Relaxed surfaces of Ti5N10Fe2Al3 (P3m1)

Miller indices refer to the conventional cell with roughly a = 3.0 Å, c = 49.8 Å. A slab's termination, or an adsorbate's site, needn't be the most stable one. Unless it was free, the lattice is the bulk crystal's, which may come from another functional.

A (0001) slab (12 Al, 8 Fe, 40 N and 20 Ti atoms), relaxed in r2SCAN with the first 64 atoms held:
80
Lattice="3.0482 0 0 0 5.2771 0 0 0 62.6175" pbc="T T F"
N 1.524 2.581 12.674
N 0 5.22 12.674
Al 0 1.702 13.279
Al 1.524 4.341 13.279
N 0 1.704 15.176
N 1.524 4.342 15.176
Al 1.524 2.583 15.792
Al 0 5.221 15.792
N 1.524 2.583 17.688
N 0 5.221 17.688
Al 0 1.704 18.305
Al 1.524 4.342 18.305
N 0 1.704 20.201
N 1.524 4.342 20.201
Al 1.524 2.583 20.818
Al 0 5.221 20.818
N 1.524 2.583 22.714
N 0 5.221 22.714
Al 0 1.704 23.332
Al 1.524 4.342 23.332
N 0 1.704 25.228
N 1.524 4.342 25.228
Al 1.524 2.583 25.845
Al 0 5.221 25.845
N 1.524 2.582 27.734
N 0 5.22 27.734
Ti 0 1.699 28.713
Ti 1.524 4.338 28.713
N 1.524 0.823 29.995
N 0 3.462 29.995
Ti 1.524 2.583 31.216
Ti 0 5.221 31.216
N 0 1.703 32.414
N 1.524 4.341 32.414
Ti 1.524 0.823 33.603
Ti 0 3.462 33.603
N 1.524 2.582 34.823
N 0 5.221 34.823
Ti 0 1.702 36.035
Ti 1.524 4.34 36.035
N 1.524 0.824 37.238
N 0 3.462 37.238
Ti 1.524 2.585 38.44
Ti 0 5.223 38.44
N 0 1.703 39.65
N 1.524 4.341 39.65
Ti 1.524 0.822 40.863
Ti 0 3.46 40.863
N 1.524 2.582 42.067
N 0 5.22 42.067
Ti 0 1.704 43.268
Ti 1.524 4.343 43.268
N 1.524 0.822 44.48
N 0 3.46 44.48
Ti 1.524 2.572 45.695
Ti 0 5.211 45.695
N 0 1.705 46.897
N 1.524 4.343 46.897
Ti 1.524 0.843 48.097
Ti 0 3.481 48.097
N 1.524 2.576 49.309
N 0 5.215 49.309
Ti 0 1.675 50.533
Ti 1.524 4.313 50.533
N 0 1.86 7.573
N 1.524 4.499 7.573
Fe 1.524 0.944 8.07
Fe 0 3.582 8.07
N 1.524 0.878 9.989
N 0 3.516 9.989
Fe 1.524 2.612 10.693
Fe 0 5.251 10.693
N 1.524 0.825 51.71
N 0 3.463 51.71
Fe 1.524 2.551 52.717
Fe 0 5.189 52.717
N 1.524 2.336 54.617
N 0 4.974 54.617
Fe 0 1.447 55.04
Fe 1.524 4.085 55.04
